Relaxed point defects in Sr3As2O6 (R-3c)

Each is one defect in a periodic cell, named by the atoms that it adds and removes. Nearby atoms may have rearranged, and its site needn't be the most stable one. Unless it was free, the lattice is the bulk crystal's, which may come from another functional.

F in place of one O atom (As12FO35Sr18, charge -1), loosely relaxed in r2SCAN:
66
Lattice="0 -9.7863 0 -8.4752 -4.8932 0 0 3.2621 -12.7172" pbc="T T T"
Sr -8.425 -8.09 -12.063
Sr -2.874 -8.149 -12.108
Sr -5.583 -3.275 -12.123
O -5.949 -8.053 -11.38
O -4.056 -6.038 -11.392
O -6.759 -5.361 -11.397
O -1.099 -5.378 -11.397
O -3.165 -3.195 -11.356
O -6.894 -1.199 -11.369
O -1.271 -1.158 -11.359
O -3.966 -0.547 -11.39
O -0.41 1.744 -11.4
As -8.452 -11.399 -10.645
As -5.619 -6.477 -10.608
As -2.802 -1.636 -10.616
Sr -5.59 -9.778 -9.543
Sr -2.728 -4.912 -9.494
Sr -8.457 -4.811 -9.544
As -8.266 -7.776 -8.794
As -2.847 -8.165 -8.455
As -5.615 -3.244 -8.485
O -6.998 -8.666 -7.799
O -3.833 -9.442 -7.733
O -1.257 -8.377 -7.722
O -3.508 -6.709 -7.74
O -6.827 -4.275 -7.732
O -4.116 -3.772 -7.73
O -5.929 -1.686 -7.725
O -0.408 -1.58 -7.661
F -1.509 -4.827 -7.403
Sr -5.915 -6.511 -7.071
Sr -8.313 -11.277 -6.957
Sr -2.738 -1.851 -6.966
Sr -5.477 -9.78 -5.814
Sr -0.073 0.146 -5.8
Sr -3.048 -5.16 -5.69
O -7.204 -12.549 -4.992
O -2.503 -9.756 -4.996
O -7.917 -9.687 -4.986
O -4.33 -7.653 -4.965
O -7.445 -6.962 -5.008
O -5.415 -4.829 -4.994
O -1.604 -3.028 -5.001
O -4.507 -2.189 -4.988
O -1.624 -7.134 -4.935
As -0.016 -3.286 -4.28
As -2.822 -8.204 -4.206
As -5.693 -3.259 -4.244
Sr -8.443 -11.371 -3.162
Sr -5.724 -6.538 -3.189
Sr -2.816 -1.697 -3.192
As -5.628 -9.779 -2.101
As -2.837 -4.912 -2.094
As -0.003 0.014 -2.097
O -4.494 -10.924 -1.377
O -1.544 -10.244 -1.373
O -5.21 -8.229 -1.371
O -1.67 -6.005 -1.351
O -4.385 -5.345 -1.367
O -2.45 -3.358 -1.354
O -8.096 -13.112 -1.345
O -7.171 -10.194 -1.34
O -7.329 -5.994 -1.347
Sr -2.769 -8.159 -0.573
Sr -5.657 -3.268 -0.588
Sr -0.009 -3.228 -0.572

F in place of one O atom (As28FO83Sr42, charge +1), relaxed in r2SCAN:
154
Lattice="-11.3003 -9.7863 0 2.8251 -14.6795 0 -2.8251 -8.1553 12.7172" pbc="T T T"
Sr -8.478 -21.207 0.534
Sr -5.647 -16.305 0.575
Sr 0.006 -16.329 0.584
Sr -8.46 -11.409 0.574
Sr -2.818 -11.425 0.573
Sr -5.627 -6.517 0.586
Sr -0.01 -6.514 0.582
O -6.8 -18.438 1.35
O -8.872 -16.21 1.315
O -3.221 -16.24 1.347
O -1.279 -14.252 1.336
O -6.925 -14.232 1.349
O -9.616 -13.537 1.341
O -0.387 -11.346 1.345
O -4.082 -9.358 1.348
O -6.776 -8.67 1.329
O -6.085 -21.127 1.4
O -9.728 -19.165 1.401
O -4.118 -19.15 1.362
O -1.152 -18.464 1.355
O -3.968 -13.567 1.354
O 1.69 -13.536 1.384
O -6.025 -11.342 1.351
O -9.749 -9.352 1.36
O -1.123 -8.671 1.356
O -3.199 -6.45 1.359
O -1.278 -4.443 1.358
O -0.394 -1.535 1.369
As -8.464 -24.455 2.11
As -5.665 -19.559 2.102
As -8.474 -14.662 2.07
As -2.822 -14.69 2.082
As -5.627 -9.787 2.078
As 0.006 -9.8 2.105
As -2.818 -4.892 2.095
Sr -8.478 -17.845 3.146
Sr -0.045 -13.075 3.13
Sr -5.586 -22.876 3.154
Sr -2.821 -17.941 3.175
Sr -11.286 -13.045 3.178
Sr -5.636 -13.047 3.181
Sr -2.808 -8.164 3.177
As -8.369 -21.11 4.156
As -2.811 -21.209 4.266
As -11.291 -16.302 4.271
As -5.656 -16.319 4.265
As 0.011 -16.302 4.269
As -8.461 -11.405 4.274
As -2.774 -11.433 4.276
O -6.929 -21.596 4.933
O -8.892 -19.679 4.927
O -9.762 -26.573 5.009
O -6.029 -24.525 5.014
F -9.607 -22.4 5.018
O -3.977 -22.309 5.011
O -3.172 -19.646 5.003
O -6.812 -17.437 5.005
O -1.161 -17.39 5.011
O -9.756 -16.757 5.021
O -4.119 -16.772 5.007
O -6.04 -14.761 5
O -11.672 -14.747 5.009
O -0.332 -14.733 5.014
O -9.624 -12.507 5.017
O -3.936 -12.545 5.002
O -1.222 -11.875 5.021
O -6.917 -11.846 5.009
O -3.158 -9.877 5.013
O -1.161 -7.611 5.005
O -4.102 -6.985 5.006
Sr 0.001 -19.569 5.748
Sr -8.437 -24.593 5.808
Sr -11.365 -19.528 5.783
Sr -5.571 -19.525 5.784
Sr -8.467 -14.668 5.774
Sr -2.817 -14.706 5.757
Sr -5.621 -9.785 5.768
Sr -5.615 -22.835 6.951
Sr -8.466 -17.921 6.957
Sr -2.79 -17.929 6.972
Sr -11.301 -13.102 6.977
Sr -5.63 -13.054 6.952
Sr -0.056 -13.091 7.013
Sr -2.837 -8.132 6.97
O -8.095 -22.774 7.609
O -10.015 -20.779 7.615
O -7.316 -20.109 7.644
O -7.189 -25.691 7.724
O -10.132 -24.991 7.729
O -4.357 -20.759 7.714
O -1.659 -20.094 7.707
O -10.901 -17.873 7.713
O -5.242 -17.866 7.717
O 0.384 -17.867 7.707
O -7.177 -15.876 7.712
O -1.518 -15.844 7.715
O -10.128 -15.215 7.721
O -4.484 -15.203 7.7
O -8.064 -12.979 7.71
O -2.454 -12.97 7.723
O -4.371 -10.972 7.704
O -7.325 -10.301 7.708
O -1.68 -10.298 7.723
O -5.265 -8.077 7.715
O -1.522 -6.077 7.71
As -8.478 -21.224 8.369
As -2.816 -21.199 8.455
As -11.29 -16.321 8.461
As -5.635 -16.31 8.453
As 0.011 -16.316 8.464
As -8.46 -11.429 8.455
As -2.838 -11.409 8.459
Sr -8.454 -24.453 9.53
Sr -11.278 -19.587 9.525
Sr -5.661 -19.578 9.526
Sr 0.008 -19.577 9.532
Sr -8.46 -14.683 9.543
Sr -2.831 -14.685 9.544
Sr -5.649 -9.787 9.539
As -8.464 -27.733 10.617
As -11.297 -22.834 10.614
As -5.647 -22.836 10.613
As -8.466 -17.943 10.616
As -2.822 -17.939 10.615
As -5.644 -13.048 10.627
As -2.818 -8.16 10.609
O -8.077 -26.174 11.35
O -10.146 -23.955 11.343
O -5.251 -21.282 11.349
O -12.962 -19.059 11.346
O -4.365 -18.384 11.349
O -1.54 -13.477 11.348
O -10.901 -31.074 11.354
O -10.008 -28.166 11.357
O -4.501 -23.952 11.355
O -7.189 -23.265 11.358
O -1.528 -23.279 11.366
O -10.893 -21.283 11.351
O -7.325 -19.069 11.354
O -1.675 -19.059 11.353
O -10.01 -18.377 11.351
O -8.066 -16.393 11.358
O -2.429 -16.393 11.373
O -10.143 -14.165 11.373
O -4.497 -14.166 11.368
O -7.187 -13.484 11.365
O -5.252 -11.493 11.364
Sr -11.296 -26.093 12.116
Sr -5.647 -26.099 12.122
Sr -8.469 -21.204 12.126
Sr -2.822 -21.212 12.104
Sr -11.291 -16.31 12.118
Sr -5.638 -16.313 12.122
Sr -2.818 -11.409 12.12

F in place of one O atom (As28FO83Sr42, atomic moments summing to 0.6 μB), relaxed in r2SCAN:
154
Lattice="-11.3003 -9.7863 0 2.8251 -14.6795 0 -2.8251 -8.1553 12.7172" pbc="T T T"
Sr -8.454 -21.165 0.577
Sr -5.636 -16.297 0.575
Sr -0.012 -16.314 0.61
Sr -8.468 -11.41 0.579
Sr -2.809 -11.416 0.598
Sr -5.653 -6.503 0.585
Sr -0.015 -6.522 0.592
O -4.108 -19.119 1.322
O -1.158 -18.468 1.349
O -6.792 -18.424 1.325
O -8.879 -16.201 1.327
O -6.932 -14.224 1.342
O -3.967 -13.555 1.344
O -6.035 -11.336 1.346
O -6.78 -8.666 1.334
O -6.022 -21.116 1.353
O -9.757 -19.122 1.37
O -3.207 -16.224 1.356
O -1.271 -14.232 1.395
O -9.627 -13.531 1.358
O 1.705 -13.523 1.368
O -0.382 -11.343 1.377
O -9.745 -9.35 1.353
O -4.092 -9.354 1.355
O -1.146 -8.674 1.356
O -3.214 -6.451 1.351
O -1.286 -4.446 1.357
O -0.403 -1.533 1.356
As -8.465 -24.452 2.099
As -5.653 -19.545 2.084
As -8.476 -14.656 2.08
As -2.828 -14.67 2.11
As -5.638 -9.784 2.084
As 0.003 -9.784 2.111
As -2.828 -4.896 2.094
Sr -5.609 -22.847 3.159
Sr -2.837 -17.958 3.169
Sr -8.466 -17.866 3.154
Sr 0.045 -13.056 3.223
Sr -11.318 -13.026 3.185
Sr -5.643 -13.038 3.171
Sr -2.812 -8.153 3.183
As -8.274 -20.892 4.02
As -2.823 -21.205 4.267
As -0.043 -16.356 4.253
As -11.303 -16.29 4.272
As -5.654 -16.302 4.257
As -8.47 -11.407 4.264
As -2.811 -11.412 4.265
O -6.915 -21.562 4.91
O -9.788 -26.517 5.01
O -6.013 -24.524 5
O -3.962 -22.336 5
O -3.226 -19.659 5.01
O -8.922 -19.584 4.996
O -1.157 -17.506 5.001
O -6.817 -17.396 5.006
O -4.123 -16.776 4.999
O -9.753 -16.698 5.006
O -0.552 -14.83 4.956
O -11.703 -14.734 5.006
O -6.014 -14.744 5.007
O -9.64 -12.502 5.01
O -3.981 -12.508 5.004
O -6.936 -11.863 5.009
O -1.277 -11.865 5.016
O -3.195 -9.857 5.01
O -1.144 -7.626 5.02
O -4.107 -6.97 5.003
F -9.855 -22.73 5.214
Sr -2.903 -14.681 5.75
Sr -8.425 -24.527 5.797
Sr -11.32 -19.594 5.776
Sr 0 -19.597 5.769
Sr -5.637 -19.515 5.766
Sr -8.466 -14.648 5.771
Sr -5.639 -9.792 5.764
Sr -5.62 -22.813 6.924
Sr -8.487 -17.908 6.939
Sr -2.808 -17.936 6.952
Sr -0.103 -13.154 7.016
Sr -11.322 -13.063 6.962
Sr -5.641 -13.036 6.969
Sr -2.831 -8.157 6.961
O -7.189 -25.685 7.733
O -10.134 -25.011 7.744
O -8.029 -22.76 7.678
O -10.041 -20.832 7.664
O -4.372 -20.746 7.708
O -7.348 -20.071 7.68
O -1.677 -20.083 7.716
O -10.911 -17.878 7.716
O -5.257 -17.859 7.72
O 0.37 -17.872 7.718
O -7.192 -15.864 7.716
O -1.534 -15.842 7.715
O -10.148 -15.203 7.713
O -4.509 -15.196 7.723
O -8.066 -12.968 7.72
O -2.518 -12.971 7.731
O -4.392 -10.95 7.72
O -7.333 -10.289 7.71
O -1.696 -10.308 7.728
O -5.273 -8.068 7.71
O -1.539 -6.093 7.724
As -8.483 -21.217 8.403
As -2.834 -21.194 8.452
As -11.296 -16.32 8.458
As -5.657 -16.309 8.463
As -0.008 -16.321 8.471
As -8.463 -11.416 8.463
As -2.862 -11.406 8.468
Sr -8.457 -24.445 9.532
Sr -11.291 -19.595 9.526
Sr -5.665 -19.573 9.531
Sr -0.005 -19.577 9.544
Sr -8.478 -14.674 9.536
Sr -2.844 -14.686 9.549
Sr -5.662 -9.763 9.547
As -8.474 -27.72 10.609
As -11.309 -22.836 10.621
As -5.639 -22.817 10.628
As -8.474 -17.935 10.617
As -2.827 -17.941 10.628
As -5.655 -13.038 10.628
As -2.826 -8.151 10.625
O -8.076 -26.163 11.342
O -10.15 -23.95 11.348
O -10.018 -18.38 11.349
O -10.899 -31.065 11.368
O -10.018 -28.15 11.353
O -4.498 -23.935 11.379
O -7.186 -23.254 11.359
O -1.539 -23.267 11.376
O -10.906 -21.284 11.357
O -5.247 -21.267 11.372
O -12.972 -19.06 11.352
O -7.326 -19.053 11.358
O -1.677 -19.057 11.373
O -4.371 -18.379 11.361
O -8.086 -16.382 11.361
O -2.44 -16.387 11.372
O -10.153 -14.158 11.353
O -4.51 -14.159 11.369
O -7.199 -13.477 11.36
O -1.549 -13.482 11.363
O -5.267 -11.484 11.368
Sr -11.304 -26.079 12.119
Sr -5.651 -26.088 12.122
Sr -8.469 -21.191 12.121
Sr -11.29 -16.305 12.116
Sr -5.656 -16.312 12.131
Sr -2.831 -11.408 12.132
Sr -2.815 -21.202 12.154

F in place of one O atom (As12FO35Sr18, charge +1), relaxed in HSE06:
66
Lattice="0 -9.7863 0 -8.4752 -4.8932 0 0 3.2621 -12.7172" pbc="T T T"
Sr -2.831 -8.148 -12.154
Sr -5.647 -3.258 -12.157
Sr -0.014 -3.267 -12.186
O -4.125 -6.112 -11.355
O -6.795 -5.373 -11.352
O -3.231 -3.181 -11.368
O -6.927 -1.202 -11.357
O -3.941 -0.5 -11.38
O -0.424 1.742 -11.364
O -6.107 -8.066 -11.306
O -1.134 -5.366 -11.328
O -1.257 -1.233 -11.302
As -8.47 -11.4 -10.63
As -5.673 -6.507 -10.619
As -2.83 -1.637 -10.628
Sr -5.591 -9.825 -9.565
Sr -2.882 -4.912 -9.592
Sr -8.474 -4.801 -9.56
As -8.38 -8.069 -8.559
As -2.814 -8.14 -8.426
As -5.618 -3.263 -8.416
O -6.939 -8.541 -7.79
O -0.426 -1.748 -7.791
O -4.014 -9.198 -7.695
O -3.139 -6.568 -7.703
F -1.122 -4.457 -7.701
O -6.794 -4.359 -7.693
O -4.073 -3.719 -7.687
O -5.992 -1.703 -7.687
O -1.299 1.141 -7.684
Sr -8.431 -11.554 -6.892
Sr -5.574 -6.494 -6.937
Sr -2.903 -1.573 -6.928
Sr -5.644 -9.753 -5.729
Sr -2.853 -4.926 -5.675
Sr -0.006 -0.048 -5.719
O -8.107 -9.73 -5.089
O -7.311 -7.086 -5.059
O -1.534 -2.827 -5.086
O -7.211 -12.659 -4.983
O -2.445 -9.714 -4.992
O -4.348 -7.694 -4.992
O -1.669 -7.051 -4.981
O -5.254 -4.817 -4.982
O -4.534 -2.132 -4.988
As -2.821 -8.162 -4.254
As -5.659 -3.267 -4.252
As -0.007 -3.289 -4.336
Sr -8.471 -11.413 -3.178
Sr -5.668 -6.536 -3.174
Sr -2.823 -1.648 -3.181
As -5.655 -9.787 -2.094
As -2.825 -4.888 -2.095
As -0.009 -0.018 -2.095
O -8.079 -13.144 -1.38
O -4.518 -10.916 -1.372
O -7.195 -10.213 -1.36
O -1.554 -10.214 -1.366
O -5.246 -8.243 -1.364
O -7.348 -6.034 -1.36
O -1.692 -6.021 -1.375
O -4.372 -5.314 -1.379
O -2.407 -3.349 -1.358
Sr -8.474 -8.157 -0.583
Sr -2.831 -8.156 -0.621
Sr -5.656 -3.261 -0.607

F in place of one O atom (As12FO35Sr18, atomic moments summing to 0.6 μB), loosely relaxed in HSE06:
66
Lattice="0 -9.7863 0 -8.4752 -4.8932 0 0 3.2621 -12.7172" pbc="T T T"
Sr -8.438 -8.103 -12.152
Sr -2.862 -8.158 -12.128
Sr -5.601 -3.267 -12.146
O -6.013 -8.055 -11.36
O -4.082 -6.075 -11.352
O -6.774 -5.365 -11.392
O -3.196 -3.191 -11.354
O -6.897 -1.214 -11.374
O -3.954 -0.533 -11.388
O -0.433 1.756 -11.39
O -1.086 -5.336 -11.348
O -1.267 -1.192 -11.346
As -8.449 -11.395 -10.652
As -5.645 -6.488 -10.63
As -2.811 -1.638 -10.632
Sr -5.592 -9.803 -9.565
Sr -8.471 -4.797 -9.566
Sr -2.784 -4.915 -9.514
As -8.266 -7.835 -8.711
As -2.85 -8.19 -8.456
As -5.633 -3.245 -8.45
O -6.905 -8.504 -7.834
O -3.39 -6.679 -7.765
O -3.918 -9.379 -7.725
O -1.287 -8.512 -7.717
O -6.826 -4.307 -7.714
O -4.114 -3.738 -7.713
O -5.987 -1.687 -7.718
O -0.424 -1.64 -7.725
F -1.372 -4.801 -7.522
Sr -5.705 -6.446 -6.973
Sr -8.383 -11.459 -6.925
Sr -2.83 -1.713 -6.939
Sr -5.577 -9.749 -5.799
Sr -0.045 0.036 -5.755
Sr -2.893 -5.034 -5.694
O -7.202 -12.635 -4.971
O -8.005 -9.707 -5.039
O -2.459 -9.735 -4.996
O -4.334 -7.682 -5
O -1.644 -7.096 -4.964
O -7.364 -7.013 -5.032
O -5.285 -4.813 -4.976
O -1.561 -2.914 -5.042
O -4.53 -2.137 -4.992
As 0 -3.282 -4.318
As -2.822 -8.185 -4.246
As -5.657 -3.258 -4.247
Sr -8.45 -11.392 -3.178
Sr -5.672 -6.539 -3.185
Sr -2.822 -1.663 -3.186
As -5.629 -9.772 -2.098
As -2.818 -4.901 -2.099
As -0.002 0.001 -2.094
O -8.075 -13.126 -1.373
O -4.509 -10.92 -1.375
O -7.179 -10.18 -1.37
O -1.541 -10.225 -1.365
O -5.203 -8.235 -1.363
O -7.327 -6.009 -1.369
O -1.675 -6.017 -1.366
O -4.365 -5.325 -1.384
O -2.421 -3.353 -1.367
Sr -2.782 -8.154 -0.578
Sr -5.65 -3.276 -0.611
Sr -0.004 -3.226 -0.592

F in place of one O atom (As12FO35Sr18, charge -1), relaxed in HSE06:
66
Lattice="0 -9.7863 0 -8.4752 -4.8932 0 0 3.2621 -12.7172" pbc="T T T"
Sr -2.872 -8.152 -12.109
Sr -8.422 -8.082 -12.063
Sr -5.585 -3.271 -12.123
O -5.955 -8.049 -11.381
O -4.058 -6.057 -11.378
O -6.745 -5.353 -11.391
O -1.082 -5.364 -11.386
O -3.183 -3.188 -11.35
O -6.891 -1.21 -11.362
O -1.273 -1.168 -11.36
O -3.955 -0.537 -11.382
O -0.421 1.751 -11.388
As -8.449 -11.396 -10.646
As -5.62 -6.481 -10.614
As -2.802 -1.635 -10.62
Sr -5.589 -9.776 -9.546
Sr -2.728 -4.905 -9.493
Sr -8.453 -4.822 -9.544
As -8.279 -7.76 -8.8
As -5.613 -3.241 -8.486
As -2.853 -8.169 -8.447
O -7.001 -8.645 -7.826
O -3.83 -9.446 -7.733
O -1.263 -8.363 -7.726
O -3.531 -6.72 -7.747
O -6.814 -4.284 -7.743
O -4.11 -3.752 -7.743
O -5.943 -1.687 -7.738
O -0.422 -1.562 -7.676
F -1.515 -4.863 -7.402
Sr -5.925 -6.513 -7.091
Sr -8.312 -11.286 -6.957
Sr -2.734 -1.845 -6.964
Sr -5.469 -9.779 -5.812
Sr -0.083 0.147 -5.806
Sr -3.045 -5.176 -5.687
O -7.21 -12.567 -4.987
O -2.489 -9.753 -4.975
O -7.905 -9.684 -4.99
O -7.451 -6.957 -5.016
O -5.396 -4.825 -4.983
O -1.603 -3.037 -5.001
O -4.519 -2.181 -4.98
O -4.327 -7.674 -4.941
O -1.639 -7.13 -4.904
As -0.013 -3.286 -4.298
As -2.821 -8.212 -4.185
As -5.696 -3.259 -4.249
Sr -8.439 -11.372 -3.162
Sr -5.725 -6.538 -3.191
Sr -2.817 -1.699 -3.19
As -5.623 -9.777 -2.092
As -2.836 -4.914 -2.093
As -0.003 0.015 -2.093
O -8.08 -13.117 -1.352
O -4.503 -10.932 -1.379
O -1.542 -10.232 -1.374
O -5.196 -8.232 -1.372
O -7.338 -6.002 -1.356
O -1.682 -6.016 -1.359
O -4.385 -5.329 -1.373
O -2.431 -3.365 -1.365
O -7.171 -10.176 -1.347
Sr -2.767 -8.159 -0.563
Sr -5.655 -3.27 -0.587
Sr -0.006 -3.224 -0.57
